Relaxed structures: amorphous Si64Ca18Y18 oxynitride with 47% N

A learned potential made each cell by melting and quenching, and DFT then relaxed it at 0 K.

A cell of the glass, with its volume free (Ca7N28O31Si27Y8), relaxed in r2SCAN+rVV10:
101
Lattice="10.8358 0 0 0 10.8358 0 0 0 10.8358" pbc="T T T"
N 9.863 2.765 0.367
Y 1.429 6.746 0.525
N 0.181 0.179 0.625
N 1.799 2.411 0.666
Si 3.255 1.485 0.895
N 7.341 4.117 0.885
O 10.583 8.034 0.881
Si 3.476 8.935 0.919
N 3.708 10.655 0.881
Si 9.107 4.131 0.978
N 5.232 8.664 1.004
Si 0.231 1.788 1.108
O 6.815 0.372 1.269
Si 6.196 5.356 1.43
Si 5.387 10.419 1.472
Ca 8.915 6.997 1.851
N 4.724 4.794 1.95
Y 0.715 9.518 2.124
N 3.935 2.051 2.311
N 2.656 8.269 2.253
O 2.128 5.791 2.423
O 6.867 6.481 2.387
O 9.601 4.612 2.453
Y 2.323 3.605 2.804
N 0.098 2.221 3.008
N 5.358 10.54 3.203
Y 7.737 0.52 3.349
O 8.057 8.846 3.332
Si 2.841 6.981 3.375
Y 5.872 8.217 3.41
O 1.767 0.131 3.495
Si 4.713 1.288 3.595
Si 4.782 5.047 3.665
O 10.329 7.635 3.685
N 10.013 10.438 3.745
Si 10.073 3.558 3.834
O 8.436 3.024 3.927
Si 0.307 0.823 4.038
O 6.119 2.164 3.99
N 4.384 6.667 4.032
O 0.424 4.813 4.053
Si 9.385 8.945 4.289
O 3.675 4.102 4.433
O 6.239 4.713 4.419
Si 0.294 6.378 4.539
Si 7.024 3.321 4.762
N 1.837 7.03 4.819
Si 2.474 0.169 5.028
N 3.8 1.22 5.043
N 7.382 0.172 5.448
O 10.368 3.068 5.483
N 0.988 0.947 5.626
O 6.126 8.562 5.616
N 3.036 9.521 5.587
O 9.969 6.197 5.667
N 8.955 8.787 5.944
Si 2.138 8.206 6.089
Si 7.404 9.467 6.164
O 0.612 8.695 6.301
N 7.305 3.212 6.425
Y 4.932 10.554 6.383
Ca 3.763 3.125 6.528
Si 0.431 2.257 6.594
Ca 5.158 6.729 6.706
Si 10.223 5.958 7.225
Si 10.121 8.744 7.197
Y 8.137 1.197 7.289
O 7.069 5.926 7.268
O 0.942 5.497 7.372
O 1.662 2.824 7.508
Si 7.659 4.482 7.46
N 2.739 7.576 7.644
O 9.356 4.685 7.748
N 6.893 9.94 7.681
O 4.978 1.563 7.81
O 3.741 5.082 7.769
O 10.248 1.912 7.854
O 9.967 7.33 8.044
Si 2.365 5.879 8.187
O 10.274 9.909 8.269
N 3.432 10.334 8.502
Si 3.406 8.653 8.914
Ca 1.1 0.383 9.032
O 7.286 3.976 9.036
Si 4.447 0.731 9.104
O 4.957 8.006 9.113
Si 7.071 10.08 9.309
Y 0.157 3.823 9.354
O 8.204 0.447 9.469
N 1.937 5.315 9.741
O 5.74 0.084 9.866
O 4.014 1.93 10.214
Ca 4.01 4.355 10.229
Si 7.602 5.106 10.24
N 7.434 8.702 10.202
Si 6.01 7.864 10.436
N 2.635 8.371 10.394
Ca 9.58 9.514 10.364
N 9.278 5.366 10.586
N 6.226 6.119 10.621
Ca 7.219 1.973 10.693

A cell of the glass, with its volume free (Ca8N27O30Si26Y7), relaxed in r2SCAN+rVV10:
98
Lattice="10.8839 0 0 0 10.8839 0 0 0 10.8839" pbc="T T T"
Si 1.459 5.865 0.149
Si 5.138 0.227 0.31
O 5.868 9.506 0.339
O 0.397 0.166 0.422
Si 0.044 1.729 0.393
Y 4.239 6.478 0.442
N 2.639 4.601 0.498
N 7.45 4.916 0.51
Si 7.411 6.623 0.67
N 10.883 5.693 0.902
Ca 9.365 9.671 0.979
N 8.749 7.444 1.119
Y 2.049 9.363 1.111
O 10.574 2.479 1.725
Si 6.948 3.97 1.778
Si 10.228 6.992 1.802
O 5.368 0.739 1.88
N 7.648 2.515 1.851
O 6.261 6.939 1.915
N 0.211 8.413 2.116
O 7.78 10.579 2.062
Si 6.966 1.056 2.262
O 3.73 7.903 2.255
Ca 5.985 9.136 2.649
Ca 0.775 4.323 2.697
N 5.671 4.544 2.744
N 2.127 10.442 3.121
O 2.02 2.367 3.297
O 10.123 6.158 3.331
Si 6.174 6.06 3.394
Y 3.823 3.498 3.621
Ca 9.284 2.221 3.777
Si 3.46 7.322 3.773
Si 1.597 0.946 3.937
O 7.011 1.124 3.919
N 2.764 5.742 3.899
Y 0.472 8.962 4.247
N 7.563 5.799 4.288
N 4.875 10.304 4.285
N 5.159 7.047 4.389
Si 3.244 10.063 4.409
N 0.013 0.647 4.543
Si 9.064 6.488 4.536
Si 5.708 0.741 4.819
O 10.775 3.708 4.768
N 2.729 8.461 4.814
O 9.238 8.057 4.876
O 4.853 2.127 4.969
O 2.582 0.548 5.314
Si 2.608 5.421 5.565
O 2.922 3.832 5.675
O 8.078 2.652 5.871
O 9.453 5.595 5.942
Si 10.782 4.614 6.075
Si 5.102 7.269 6.124
Si 10.759 0.379 6.188
O 1.121 5.711 6.213
Y 7.368 4.597 6.277
N 6.45 0.411 6.353
O 5.444 8.79 6.504
O 0.08 9.714 6.634
O 9.153 0.445 6.66
N 3.72 6.256 6.652
Si 7.803 1.358 6.767
Ca 8.597 9.025 6.795
Y 3.556 2.01 6.871
O 0.668 1.353 7.319
O 5.344 3.794 7.292
N 6.103 6.374 7.293
Si 5.544 10.202 7.361
O 10.684 3.82 7.513
Si 4.752 5.279 7.702
N 4.103 0.019 7.863
O 8.617 7.401 8.184
O 7.69 1.681 8.36
Si 0.718 2.703 8.354
N 2.364 3.018 8.608
O 7.782 4.93 8.583
Si 7.349 6.533 8.563
Y 2.411 7.406 8.601
N 6.689 9.836 8.632
O 1.905 9.529 9.015
Ca 0.01 10.663 8.997
N 4.312 8.478 9.239
Si 3.466 10.062 9.216
N 4.153 5.195 9.267
Si 7.387 0.382 9.443
O 1.325 5.382 9.362
Ca 6.34 3.347 9.556
Si 2.71 4.309 9.655
N 10.749 2.416 9.791
Si 5.897 8.721 9.753
O 8.831 10.725 9.915
Ca 9.665 4.644 10.031
N 6.616 7.153 10.058
N 6.23 1.173 10.349
N 3.562 10.813 10.742
N 2.246 7.331 10.841

A cell of the glass, with its volume free (Ca8N28O32Si27Y8), relaxed in r2SCAN+rVV10:
103
Lattice="10.9881 0 0 0 10.9881 0 0 0 10.9881" pbc="T T T"
O 9.095 0.015 0.001
Si 1.491 1.937 0.117
O 2.944 8.27 0.142
O 0.663 0.519 0.249
Si 4.155 9.371 0.231
Si 9.485 6.586 0.262
Si 0.817 4.869 0.414
Si 7.996 0.937 0.748
Si 6.263 5.839 0.783
O 9.439 8.122 0.99
O 6.881 10.758 1.019
Ca 8.74 3.914 1.08
N 7.895 6.271 1.087
O 6.103 4.192 1.195
N 10.46 5.565 1.175
N 2.566 2.068 1.462
N 5.353 1.706 1.65
N 2.115 4.986 1.555
N 5.129 6.799 1.552
N 4.694 9.631 1.951
Si 5.707 0.132 2.149
N 8.54 1.751 2.126
Si 8.375 7.587 2.172
Si 5.501 3.205 2.381
Si 2.523 3.579 2.35
Si 5.556 8.104 2.48
N 7.164 8.583 2.635
O 4.112 3.856 2.944
Ca 0.611 6.309 3.228
Si 2.402 1.349 3.277
O 9.389 7.358 3.446
N 1.392 0.026 3.458
Ca 10.501 1.507 3.641
Si 7.605 1.799 3.566
O 6.621 3.159 3.568
N 6.526 0.39 3.71
N 1.711 2.91 3.723
O 1.206 8.407 3.924
O 5.036 7.826 4.04
N 3.837 0.971 4.102
Y 3.359 9.507 4.22
Si 0.529 9.837 4.313
O 9.93 10.154 4.301
N 7.316 6.059 4.673
Y 7.794 9.478 4.746
Si 5.26 0.71 4.937
Si 8.888 6.632 4.867
N 8.548 1.968 4.956
O 10.056 5.465 4.975
Ca 3.345 3.902 5.23
Si 5.875 6.811 5.217
O 5.044 10.251 5.628
O 2.092 5.836 5.797
Ca 8.087 4.125 5.855
N 4.705 5.8 5.902
O 1.015 10.047 5.968
N 5.987 1.741 6.151
N 9.094 7.698 6.206
N 3.208 8.363 6.229
N 6.357 8.015 6.347
Si 7.787 1.37 6.4
Si 3.353 6.67 6.524
O 7.992 10.759 6.495
Y 0.233 5.995 6.863
Si 1.904 9.107 7.009
O 3.661 2.891 7.32
Si 7.718 7.631 7.26
O 0.775 8.015 7.543
Ca 9.842 9.731 7.534
Si 5.098 1.986 7.609
O 9.648 4.749 7.594
N 8.324 2.261 7.721
Y 5.007 9.305 7.686
O 1.307 3.871 7.911
O 7.508 6.07 7.916
Ca 5.283 5.22 8.222
O 3.401 6.591 8.191
N 4.616 0.593 8.439
O 7.805 8.763 8.411
N 2.43 9.834 8.447
Si 2.618 3.241 8.614
Y 10.433 2.919 8.715
N 5.881 3.01 8.705
O 10.481 0.754 8.823
Si 8.767 5.432 8.836
Si 3.108 0.206 9.138
Si 7.493 2.792 9.102
N 2.353 1.75 9.516
N 9.603 6.663 9.596
O 3.507 4.056 9.719
Y 1.221 8.036 9.712
N 8.415 4.066 9.762
O 10.612 9.399 9.8
O 5.309 9.017 10.129
O 5.739 5.825 10.25
O 1.38 5.915 10.234
Si 10.529 10.934 10.214
O 7.355 1.843 10.516
Y 4.715 2.126 10.558
Ca 7.604 8.999 10.555
O 3.561 10.851 10.742
N 0.437 3.264 10.87
Y 3.547 6.073 10.907

A cell of the glass, with its volume free (Ca8N28O32Si27Y8), relaxed in r2SCAN+rVV10:
103
Lattice="10.9406 0 0 0 10.9406 0 0 0 10.9406" pbc="T T T"
O 3.081 6.221 0.002
Si 2.548 4.626 0.116
Si 0.996 9.004 0.405
Ca 4.107 1.68 0.543
O 7.834 1.298 0.716
O 7.91 5.837 0.701
O 7.065 8.776 0.652
N 0.468 7.507 1.038
Y 9.038 7.878 1.056
Y 9.844 0.494 1.153
Ca 9.776 4.477 1.278
N 2.991 3.825 1.55
O 3.87 8.401 1.463
O 1.764 10.007 1.504
O 5.505 5.194 1.764
Si 7.029 5.656 2.08
N 4.393 0.034 2.217
O 9.927 2.492 2.313
Si 3.259 9.733 2.297
Si 4.543 4.043 2.435
N 5.325 2.608 2.54
N 9.068 9.563 2.507
Y 6.668 9.744 2.532
Si 0.446 6.926 2.601
O 6.956 7.21 2.742
O 1.239 5.517 2.844
O 9.8 6.381 2.786
Ca 7.655 2.409 3.054
Si 2.119 4.143 3.098
N 7.911 4.717 3.189
N 0.098 0.3 3.424
Si 5.028 1.163 3.383
Si 10.825 1.976 3.579
Si 10.31 9.691 3.639
O 6.572 0.603 3.653
N 3.634 4.614 3.795
N 0.523 8.182 3.752
N 1.269 2.932 3.948
N 3.103 9.373 3.937
Si 8.96 5.638 4.167
Si 6.799 7.263 4.418
O 5.48 6.361 4.657
Si 1.961 8.412 4.701
O 6.455 8.851 4.666
Ca 2.019 0.487 4.927
N 4.249 1.175 4.87
O 9.79 2.272 4.864
Si 4.003 5.793 4.911
O 10.182 5.072 5.082
N 8.239 6.853 5.164
N 2.747 6.953 5.241
O 9.813 9.496 5.235
Y 4.582 9.573 5.77
Ca 10.539 7.162 6.009
N 1.435 9.178 6.098
N 8.171 0.519 6.32
Si 9.562 1.393 6.26
Y 0.546 3.662 6.262
Si 4.226 1.573 6.485
O 3.894 5.227 6.468
Si 10.926 9.91 6.477
N 0.107 0.66 6.627
Y 7.823 9.151 6.698
Si 2.664 6.313 6.87
O 3.564 0.137 7.026
O 5.782 1.996 7.059
O 5.453 8.008 7.106
O 9.482 2.798 7.219
O 1.132 5.734 7.156
N 3.349 2.785 7.251
Si 6.977 0.888 7.419
O 6.123 10.441 7.384
N 10.102 9.078 7.698
O 7.467 4.184 8.216
N 3.125 7.08 8.242
Y 5.256 3.858 8.398
Si 4.807 7.28 8.41
N 0.925 2.948 8.465
Si 8.521 3.033 8.54
Si 2.554 2.624 8.702
O 5.616 5.929 8.779
N 7.791 1.511 8.864
Ca 0.606 0.422 9.015
Ca 3.919 10.294 9.046
N 7.814 8.766 9.112
Si 9.546 8.774 9.247
Ca 7.765 6.111 9.344
Y 1.148 6.697 9.501
O 2.751 1.238 9.576
O 9.868 7.152 9.578
O 9.492 3.709 9.719
O 3.269 3.821 9.755
Si 0.173 3.264 9.922
N 4.985 8.242 9.872
Si 6.484 9.234 10.146
O 5.796 2.59 10.247
N 2.218 8.691 10.208
N 5.902 10.833 10.234
Si 6.835 1.305 10.33
N 10.439 9.646 10.56
O 0.03 1.841 10.717
N 0.868 4.605 10.747
Si 3.589 7.872 10.876
